Relaxed structures from a DFT study of these cases:
- the reaction C5HF6O2* + H2 → Hhfac + H* at a full inhibitor layer of hexafluoroacetylacetone (enol) (bound by Hhfac + OH* → C5HO2F6* + H2O; 0.7 per nm²) on methylated amorphous SiO2 (a model of SiOCH), with 2.8 Si-CH3 and 1.4 OH per nm²
- H2 adsorbed on a full inhibitor layer of hexafluoroacetylacetone (enol) (bound by Hhfac + OH* → C5HO2F6* + H2O; 0.7 per nm²) on methylated amorphous SiO2 (a model of SiOCH), with 2.8 Si-CH3 and 1.4 OH per nm²

They can include metastable forms and reference structures, such as a clean host or a free molecule. Learned potentials proposed many of the starting structures, and made any amorphous part.

A slab (C9F6H20O57Si29), relaxed in r2SCAN+rVV10 with the first 34 atoms held:
121
Lattice="12.0481 0 0 -0.1842 12.0409 0 0 0 30" pbc="T T F"
H 6.495 8.504 6
H 1.397 2.37 6.221
H 5.891 4.253 6.189
H 11.44 11.547 6.235
O 0.269 11.591 6.618
O 0.771 2.226 6.933
O 8.161 3.645 7.092
H 10.633 4.226 7.212
Si 6.606 3.958 7.436
Si 6.571 8.685 7.449
Si 0.771 0.764 7.654
O 7.192 10.182 7.744
H 2.94 4.14 7.884
Si 9.444 3.98 8.027
O 5.941 2.668 8.148
O 7.549 7.546 8.092
O 5.076 8.57 8.086
O 2.237 0.405 8.21
O 6.488 5.182 8.481
O 9.145 0.083 8.704
O 11.695 0.874 8.784
O 9.067 5.368 8.81
O 3.884 10.753 8.875
O 9.703 2.679 8.951
Si 7.654 6.183 8.968
Si 7.948 10.878 9.001
Si 3.326 0.06 9.346
Si 10.2 1.178 9.301
Si 4.285 9.267 9.312
O 8.806 9.659 9.647
O 2.968 8.441 9.835
O 6.863 11.426 10.101
O 5.329 9.28 10.562
O 2.308 11.819 10.685
Si 3.011 4.303 9.331
O 3.016 5.897 9.47
O 4.474 1.162 9.661
Si 5.365 2.514 9.671
O 4.376 3.741 9.991
O 1.787 3.619 10.149
O 7.308 6.466 10.516
Si 2.851 7.025 10.584
O 6.529 2.623 10.819
O 10.322 1.084 10.903
Si 9.202 9.483 11.213
O 1.411 6.795 11.299
O 10.681 10.036 11.471
O 11.728 3.25 11.565
O 4.136 7.035 11.587
Si 1.3 3.322 11.668
O 9.019 7.971 11.722
Si 7.09 11.468 11.715
Si 10.459 2.329 11.928
O 9.037 3.156 11.863
Si 4.968 8.405 11.92
Si 7.577 2.411 12.044
Si 7.673 7.093 11.954
Si 2.012 0.307 12.128
O 7.936 0.845 12.073
O 8.183 10.359 12.096
O 1.988 1.939 12.189
O 0.313 11.861 12.327
O 6.409 7.97 12.514
O 1.684 4.577 12.65
O 5.858 11.269 12.738
Si 1.158 6.124 12.762
Si 11.458 10.609 12.76
O 3.973 9.253 12.868
O 7.991 5.962 13.036
O 0.324 9.37 13.238
O 2.729 11.62 13.26
O 10.722 1.792 13.417
O 11.697 6.139 13.361
O 7.092 2.755 13.553
H 9.215 3.903 13.756
O 1.933 7.17 13.755
O 10.441 11.221 13.893
Si 3.355 10.288 13.957
Si 1.144 8.492 14.33
Si 5.965 11.239 14.408
Si 10.285 0.661 14.48
O 9.172 4.295 14.637
Si 8.494 5.785 14.58
H 7 9.09 14.671
H 8.26 10.316 14.7
O 6.232 0.721 14.926
O 8.781 1.003 14.892
Si 7.375 1.862 14.929
Si 11.287 6.516 14.935
O 9.697 6.835 14.934
O 2.266 9.508 14.885
O 4.526 10.724 14.95
F 1.613 1.758 15.011
C 7.249 10.092 15.025
O 0.031 7.913 15.35
H 6.226 5.485 15.457
C 7.104 6.065 15.743
H 6.831 7.122 15.726
O 11.242 0.934 15.802
H 11.424 4.226 15.82
H 0.877 5.132 16.09
C 11.834 5.198 16.092
H 7.241 10.086 16.116
C 1.496 1.186 16.22
C 0.258 0.305 16.27
F 2.615 0.506 16.471
C 7.227 2.772 16.51
H 6.311 3.362 16.547
H 8.077 3.417 16.709
O 9.838 10.613 16.677
H 7.372 5.814 16.77
C 0.108 11.123 16.837
F 1.394 2.177 17.122
H 11.523 5.436 17.112
C 10.949 10.355 17.086
H 1.056 10.754 17.198
H 7.166 2.018 17.298
F 10.282 8.162 17.754
C 11.09 9.17 18.08
F 0.294 8.698 18.166
F 10.738 9.604 19.305

A slab (C9F6H22O57Si29), relaxed in r2SCAN+rVV10 with the first 34 atoms held:
123
Lattice="12.0481 0 0 -0.1842 12.0409 0 0 0 30" pbc="T T F"
H 6.495 8.504 6
H 1.397 2.37 6.221
H 5.891 4.253 6.189
H 11.44 11.547 6.235
O 0.269 11.591 6.618
O 0.771 2.226 6.933
O 8.161 3.645 7.092
H 10.633 4.226 7.212
Si 6.606 3.958 7.436
Si 6.571 8.685 7.449
Si 0.771 0.764 7.654
O 7.192 10.182 7.744
H 2.94 4.14 7.884
Si 9.444 3.98 8.027
O 5.941 2.668 8.148
O 7.549 7.546 8.092
O 5.076 8.57 8.086
O 2.237 0.405 8.21
O 6.488 5.182 8.481
O 9.145 0.083 8.704
O 11.695 0.874 8.784
O 9.067 5.368 8.81
O 3.884 10.753 8.875
O 9.703 2.679 8.951
Si 7.654 6.183 8.968
Si 7.948 10.878 9.001
Si 3.326 0.06 9.346
Si 10.2 1.178 9.301
Si 4.285 9.267 9.312
O 8.806 9.659 9.647
O 2.968 8.441 9.835
O 6.863 11.426 10.101
O 5.329 9.28 10.562
O 2.308 11.819 10.685
Si 2.996 4.295 9.337
O 3.004 5.89 9.478
O 4.476 1.16 9.661
Si 5.363 2.515 9.671
O 4.365 3.734 9.991
O 1.772 3.614 10.163
O 7.311 6.468 10.517
Si 2.85 7.026 10.585
O 6.527 2.628 10.817
O 10.302 1.061 10.898
Si 9.209 9.489 11.211
O 1.412 6.804 11.305
O 10.693 10.03 11.464
O 11.722 3.197 11.611
O 4.137 7.037 11.587
Si 1.289 3.311 11.685
O 9.021 7.978 11.726
Si 7.091 11.471 11.714
O 9.036 3.147 11.858
Si 4.971 8.405 11.92
Si 10.437 2.278 11.958
Si 7.572 2.424 12.047
Si 7.679 7.095 11.952
Si 2.019 0.311 12.129
O 7.906 0.852 12.102
O 8.195 10.373 12.095
O 2.01 1.942 12.213
O 0.319 11.873 12.313
O 6.412 7.969 12.516
O 1.667 4.58 12.657
Si 11.467 10.62 12.748
O 5.855 11.246 12.73
Si 1.153 6.13 12.764
O 3.979 9.248 12.879
O 8.005 5.964 13.034
O 0.345 9.385 13.229
O 2.728 11.619 13.266
O 10.635 1.707 13.425
O 11.69 6.159 13.359
O 7.078 2.794 13.549
H 9.238 3.882 13.816
O 1.929 7.171 13.765
O 10.462 11.216 13.886
Si 3.363 10.29 13.96
Si 1.147 8.503 14.329
Si 5.975 11.246 14.395
Si 10.296 0.616 14.612
Si 8.491 5.795 14.581
O 9.156 4.303 14.682
H 6.994 9.09 14.672
H 8.262 10.304 14.67
O 6.276 0.726 14.9
Si 7.371 1.919 14.934
Si 11.288 6.535 14.931
O 9.696 6.843 14.943
O 2.274 9.513 14.895
O 4.534 10.744 14.949
O 8.82 1.159 14.988
C 7.255 10.092 15.015
F 2.18 1.847 15.257
H 6.214 5.519 15.442
O 0.027 7.934 15.352
O 11.658 1.204 15.519
C 7.089 6.103 15.726
H 6.818 7.16 15.682
H 11.449 4.239 15.793
H 0.889 5.16 16.083
C 11.846 5.212 16.081
H 7.253 10.099 16.107
C 0.47 0.522 16.198
O 9.829 11.46 16.224
C 1.788 1.268 16.391
C 7.087 2.832 16.499
H 6.145 3.38 16.48
H 7.894 3.516 16.744
F 2.753 0.45 16.813
H 7.343 5.873 16.762
C 10.768 10.922 16.841
C 0.061 11.349 16.79
H 11.525 5.429 17.102
F 9.608 8.89 17.165
H 7.013 2.081 17.29
F 1.616 2.233 17.312
H 0.844 10.834 17.321
C 10.358 9.79 17.795
H 10.018 1.751 17.921
F 11.42 9.171 18.32
H 10.569 1.929 18.387
F 9.637 10.308 18.803

A slab (C9F6H22O57Si29), relaxed in r2SCAN+rVV10 with the first 34 atoms held:
123
Lattice="12.0481 0 0 -0.1842 12.0409 0 0 0 30" pbc="T T F"
H 6.495 8.504 6
H 1.397 2.37 6.221
H 5.891 4.253 6.189
H 11.44 11.547 6.235
O 0.269 11.591 6.618
O 0.771 2.226 6.933
O 8.161 3.645 7.092
H 10.633 4.226 7.212
Si 6.606 3.958 7.436
Si 6.571 8.685 7.449
Si 0.771 0.764 7.654
O 7.192 10.182 7.744
H 2.94 4.14 7.884
Si 9.444 3.98 8.027
O 5.941 2.668 8.148
O 7.549 7.546 8.092
O 5.076 8.57 8.086
O 2.237 0.405 8.21
O 6.488 5.182 8.481
O 9.145 0.083 8.704
O 11.695 0.874 8.784
O 9.067 5.368 8.81
O 3.884 10.753 8.875
O 9.703 2.679 8.951
Si 7.654 6.183 8.968
Si 7.948 10.878 9.001
Si 3.326 0.06 9.346
Si 10.2 1.178 9.301
Si 4.285 9.267 9.312
O 8.806 9.659 9.647
O 2.968 8.441 9.835
O 6.863 11.426 10.101
O 5.329 9.28 10.562
O 2.308 11.819 10.685
Si 3.011 4.302 9.331
O 3.015 5.897 9.47
O 4.474 1.162 9.66
Si 5.365 2.514 9.671
O 4.377 3.741 9.99
O 1.788 3.617 10.149
O 7.308 6.465 10.516
Si 2.85 7.025 10.584
O 6.529 2.62 10.82
O 10.323 1.085 10.903
Si 9.201 9.482 11.213
O 1.41 6.795 11.298
O 10.679 10.036 11.473
O 11.727 3.252 11.565
O 4.135 7.035 11.586
Si 1.3 3.322 11.668
O 9.02 7.97 11.722
Si 7.089 11.468 11.715
Si 10.458 2.33 11.927
O 9.036 3.157 11.863
Si 4.968 8.404 11.92
Si 7.577 2.409 12.044
Si 7.674 7.092 11.953
Si 2.012 0.306 12.129
O 7.939 0.844 12.073
O 8.18 10.357 12.097
O 1.987 1.938 12.191
O 0.313 11.859 12.329
O 6.409 7.968 12.513
O 1.684 4.578 12.65
O 5.856 11.272 12.738
Si 1.158 6.124 12.762
Si 11.457 10.609 12.763
O 3.974 9.253 12.868
O 7.992 5.961 13.036
O 0.319 9.368 13.242
O 2.73 11.619 13.26
O 10.722 1.794 13.417
O 11.698 6.14 13.362
O 7.092 2.751 13.554
H 9.212 3.903 13.757
O 1.933 7.171 13.754
O 10.44 11.224 13.895
Si 3.356 10.288 13.957
Si 1.144 8.491 14.331
Si 5.966 11.236 14.408
Si 10.286 0.664 14.482
O 9.171 4.296 14.638
Si 8.494 5.787 14.581
H 7.007 9.087 14.632
H 8.262 10.316 14.707
O 6.238 0.716 14.931
O 8.785 1.008 14.899
Si 7.375 1.863 14.933
Si 11.288 6.514 14.936
O 9.699 6.835 14.935
O 2.266 9.508 14.885
O 4.526 10.723 14.95
F 1.636 1.748 15.022
C 7.248 10.08 15.013
O 0.034 7.91 15.354
H 6.227 5.485 15.459
C 7.103 6.071 15.742
H 6.827 7.127 15.717
O 11.255 0.942 15.796
H 11.428 4.222 15.811
H 0.877 5.13 16.092
C 11.834 5.193 16.09
H 7.224 10.049 16.104
C 1.507 1.178 16.23
C 0.261 0.305 16.271
F 2.618 0.489 16.49
C 7.219 2.78 16.508
H 6.298 3.362 16.541
H 8.065 3.432 16.705
O 9.824 10.642 16.669
H 7.371 5.827 16.77
C 0.099 11.123 16.838
F 1.404 2.168 17.131
H 11.518 5.424 17.11
C 10.931 10.368 17.082
H 1.041 10.744 17.204
H 7.163 2.029 17.3
F 10.245 8.176 17.729
C 11.048 9.181 18.076
H 7.835 11.525 18.09
F 0.249 8.708 18.188
H 7.242 11.695 18.505
F 10.669 9.615 19.293

A slab (C9F6H20O57Si29), relaxed in r2SCAN+rVV10 with the first 34 atoms held:
121
Lattice="12.0481 0 0 -0.1842 12.0409 0 0 0 30" pbc="T T F"
H 6.495 8.504 6
H 1.397 2.37 6.221
H 5.891 4.253 6.189
H 11.44 11.547 6.235
O 0.269 11.591 6.618
O 0.771 2.226 6.933
O 8.161 3.645 7.092
H 10.633 4.226 7.212
Si 6.606 3.958 7.436
Si 6.571 8.685 7.449
Si 0.771 0.764 7.654
O 7.192 10.182 7.744
H 2.94 4.14 7.884
Si 9.444 3.98 8.027
O 5.941 2.668 8.148
O 7.549 7.546 8.092
O 5.076 8.57 8.086
O 2.237 0.405 8.21
O 6.488 5.182 8.481
O 9.145 0.083 8.704
O 11.695 0.874 8.784
O 9.067 5.368 8.81
O 3.884 10.753 8.875
O 9.703 2.679 8.951
Si 7.654 6.183 8.968
Si 7.948 10.878 9.001
Si 3.326 0.06 9.346
Si 10.2 1.178 9.301
Si 4.285 9.267 9.312
O 8.806 9.659 9.647
O 2.968 8.441 9.835
O 6.863 11.426 10.101
O 5.329 9.28 10.562
O 2.308 11.819 10.685
Si 3.012 4.302 9.331
O 3.015 5.897 9.47
O 4.474 1.162 9.661
Si 5.365 2.514 9.671
O 4.377 3.741 9.99
O 1.789 3.616 10.148
O 7.309 6.464 10.516
Si 2.85 7.025 10.584
O 6.53 2.621 10.82
O 10.324 1.085 10.903
Si 9.2 9.482 11.213
O 1.41 6.796 11.298
O 10.679 10.037 11.474
O 11.727 3.253 11.563
O 4.135 7.034 11.586
Si 1.3 3.322 11.667
O 9.019 7.97 11.722
Si 7.09 11.468 11.715
Si 10.459 2.331 11.926
O 9.037 3.157 11.863
Si 4.968 8.404 11.92
Si 7.578 2.41 12.044
Si 7.674 7.091 11.954
Si 2.012 0.306 12.128
O 7.939 0.844 12.073
O 8.179 10.357 12.097
O 1.986 1.938 12.191
O 0.313 11.859 12.328
O 6.409 7.968 12.514
O 1.686 4.578 12.648
O 5.856 11.271 12.737
Si 1.158 6.124 12.762
Si 11.456 10.609 12.763
O 3.974 9.252 12.869
O 7.993 5.962 13.037
O 0.319 9.369 13.243
O 2.73 11.618 13.259
O 10.724 1.795 13.416
O 11.699 6.137 13.363
O 7.092 2.753 13.553
H 9.215 3.901 13.759
O 1.933 7.171 13.753
O 10.44 11.225 13.895
Si 3.356 10.288 13.957
Si 1.144 8.491 14.331
Si 5.965 11.238 14.407
Si 10.288 0.666 14.482
O 9.167 4.293 14.64
Si 8.494 5.785 14.581
H 7.012 9.091 14.642
H 8.262 10.326 14.712
O 6.238 0.718 14.928
O 8.787 1.012 14.897
Si 7.376 1.864 14.931
Si 11.289 6.513 14.937
O 9.7 6.831 14.936
O 2.266 9.508 14.885
O 4.526 10.725 14.949
F 1.646 1.739 15.024
C 7.248 10.088 15.018
O 0.034 7.909 15.354
H 6.223 5.497 15.456
C 7.103 6.072 15.744
H 6.837 7.13 15.727
O 11.257 0.946 15.795
H 11.404 4.228 15.84
H 0.877 5.108 16.071
C 11.836 5.195 16.095
H 7.225 10.063 16.109
C 1.508 1.173 16.234
C 0.26 0.304 16.272
F 2.617 0.483 16.502
C 7.219 2.777 16.511
H 6.308 3.375 16.539
H 8.073 3.414 16.721
O 9.815 10.654 16.67
H 7.368 5.818 16.771
C 0.092 11.122 16.839
F 1.404 2.168 17.131
H 11.551 5.448 17.118
C 10.92 10.373 17.082
H 1.032 10.74 17.205
H 7.142 2.023 17.298
F 10.23 8.18 17.721
C 11.033 9.183 18.073
F 0.233 8.707 18.187
F 10.651 9.613 19.291

A slab (C4H20O55Si29), relaxed in r2SCAN+rVV10 with the first 34 atoms held:
108
Lattice="12.0481 0 0 -0.1842 12.0409 0 0 0 30" pbc="T T F"
H 6.495 8.504 6
H 1.397 2.37 6.221
H 5.891 4.253 6.189
H 11.44 11.547 6.235
O 0.269 11.591 6.618
O 0.771 2.226 6.933
O 8.161 3.645 7.092
H 10.633 4.226 7.212
Si 6.606 3.958 7.436
Si 6.571 8.685 7.449
Si 0.771 0.764 7.654
O 7.192 10.182 7.744
H 2.94 4.14 7.884
Si 9.444 3.98 8.027
O 5.941 2.668 8.148
O 7.549 7.546 8.092
O 5.076 8.57 8.086
O 2.237 0.405 8.21
O 6.488 5.182 8.481
O 9.145 0.083 8.704
O 11.695 0.874 8.784
O 9.067 5.368 8.81
O 3.884 10.753 8.875
O 9.703 2.679 8.951
Si 7.654 6.183 8.968
Si 7.948 10.878 9.001
Si 3.326 0.06 9.346
Si 10.2 1.178 9.301
Si 4.285 9.267 9.312
O 8.806 9.659 9.647
O 2.968 8.441 9.835
O 6.863 11.426 10.101
O 5.329 9.28 10.562
O 2.308 11.819 10.685
Si 3.016 4.298 9.331
O 3.01 5.893 9.47
O 4.473 1.164 9.662
Si 5.367 2.514 9.67
O 4.385 3.746 9.99
O 1.803 3.596 10.151
O 7.305 6.464 10.516
Si 2.849 7.024 10.581
O 6.538 2.626 10.809
O 10.325 1.088 10.904
Si 9.203 9.48 11.212
O 1.407 6.794 11.293
O 11.728 3.261 11.543
O 10.682 10.026 11.476
O 4.136 7.032 11.583
Si 1.3 3.315 11.667
O 9.018 7.967 11.719
Si 7.093 11.466 11.715
Si 10.469 2.333 11.929
O 9.041 3.153 11.875
Si 4.968 8.402 11.918
Si 7.578 2.411 12.038
Si 7.673 7.091 11.952
Si 2.006 0.293 12.133
O 7.933 0.845 12.065
O 8.178 10.352 12.096
O 1.965 1.928 12.215
O 0.316 11.83 12.334
O 6.408 7.966 12.517
O 1.687 4.574 12.643
O 5.863 11.264 12.742
Si 1.157 6.121 12.755
Si 11.437 10.599 12.781
O 3.973 9.249 12.867
O 8 5.962 13.033
O 0.278 9.349 13.28
O 2.737 11.617 13.261
O 10.767 1.814 13.419
O 11.697 6.125 13.358
O 7.07 2.758 13.539
H 9.208 3.89 13.741
O 1.931 7.168 13.746
O 10.406 11.231 13.884
Si 3.352 10.279 13.958
Si 1.134 8.477 14.348
Si 5.962 11.243 14.409
Si 10.319 0.692 14.5
O 9.165 4.278 14.625
Si 8.498 5.772 14.575
H 7.056 9.111 14.7
H 8.274 10.377 14.721
O 8.774 1.016 14.844
O 6.223 0.725 14.927
Si 7.37 1.866 14.91
Si 11.298 6.483 14.936
O 2.261 9.5 14.881
O 4.53 10.71 14.949
O 9.707 6.808 14.955
C 7.27 10.124 15.047
H 6.229 5.458 15.436
O 0.056 7.857 15.381
H 11.13 0.833 15.713
C 7.095 6.054 15.725
H 6.806 7.106 15.687
H 11.42 4.173 15.765
H 0.875 5.067 16.068
C 11.832 5.134 16.066
H 7.238 10.126 16.139
C 7.221 2.773 16.496
H 6.296 3.349 16.539
H 8.062 3.429 16.695
H 7.352 5.82 16.759
H 11.516 5.344 17.091
H 7.17 2.017 17.283
